Relaxed structures: Fm-3m Ag(100) on P-31m CaSb2O6(10-12)

13 cells of Ag(100) on 2 of CaSb2O6(10-12), with [05-1] along [10-1-1]; the film is strained by +0.9% and −0.3% in the plane and −0.5% along its normal. The learned potential PET-MAD placed the film on the substrate, for up to three pairs of terminations. DFT then relaxed up to 6 Å on each side of the interface, with the rest of the substrate held and the rest of the film rigid, and the same atoms of each slab alone.

The strained slab of Fm-3m Ag(100) alone (Ag78), relaxed in r2SCAN+rVV10:
78
Lattice="0 10.3765 0 -10.5058 0 0 0 0 24" pbc="T T F"
Ag -8.19 0.78 6.949
Ag -4.149 1.578 6.949
Ag -0.109 2.376 6.949
Ag -6.574 3.174 6.949
Ag -2.533 3.972 6.949
Ag -8.998 4.771 6.949
Ag -4.957 5.569 6.949
Ag -0.917 6.367 6.949
Ag -7.382 7.165 6.949
Ag -3.341 7.963 6.949
Ag -9.806 8.762 6.949
Ag -5.766 9.56 6.949
Ag -1.725 10.358 6.949
Ag -10.21 0.379 8.948
Ag -6.169 1.177 8.948
Ag -2.129 1.975 8.948
Ag -8.594 2.774 8.948
Ag -4.553 3.572 8.948
Ag -0.512 4.37 8.948
Ag -6.978 5.168 8.948
Ag -2.937 5.966 8.948
Ag -9.402 6.765 8.948
Ag -5.361 7.563 8.948
Ag -1.321 8.361 8.948
Ag -7.786 9.159 8.948
Ag -3.745 9.957 8.948
Ag -8.188 0.777 10.986
Ag -4.148 1.576 10.986
Ag -0.107 2.374 10.986
Ag -6.572 3.172 10.986
Ag -2.531 3.97 10.986
Ag -8.997 4.769 10.986
Ag -4.956 5.567 10.986
Ag -0.915 6.365 10.986
Ag -7.38 7.163 10.986
Ag -3.34 7.961 10.986
Ag -9.805 8.759 10.986
Ag -5.764 9.558 10.986
Ag -1.723 10.356 10.986
Ag -10.207 0.378 13.014
Ag -6.167 1.176 13.014
Ag -2.126 1.974 13.014
Ag -8.591 2.772 13.014
Ag -4.55 3.571 13.014
Ag -0.51 4.369 13.014
Ag -6.975 5.167 13.014
Ag -2.934 5.965 13.014
Ag -9.399 6.763 13.014
Ag -5.358 7.562 13.014
Ag -1.318 8.36 13.014
Ag -7.783 9.158 13.014
Ag -3.742 9.956 13.014
Ag -8.191 0.776 15.053
Ag -4.15 1.574 15.053
Ag -0.109 2.373 15.053
Ag -6.574 3.171 15.053
Ag -2.534 3.969 15.053
Ag -8.999 4.767 15.053
Ag -4.958 5.565 15.053
Ag -0.917 6.363 15.053
Ag -7.383 7.162 15.053
Ag -3.342 7.96 15.053
Ag -9.807 8.758 15.053
Ag -5.766 9.556 15.053
Ag -1.725 10.354 15.053
Ag -10.211 0.379 17.051
Ag -6.171 1.177 17.051
Ag -2.13 1.975 17.051
Ag -8.595 2.773 17.051
Ag -4.554 3.572 17.051
Ag -0.514 4.37 17.051
Ag -6.979 5.168 17.051
Ag -2.938 5.966 17.051
Ag -9.403 6.764 17.051
Ag -5.362 7.562 17.051
Ag -1.322 8.361 17.051
Ag -7.787 9.159 17.051
Ag -3.746 9.957 17.051
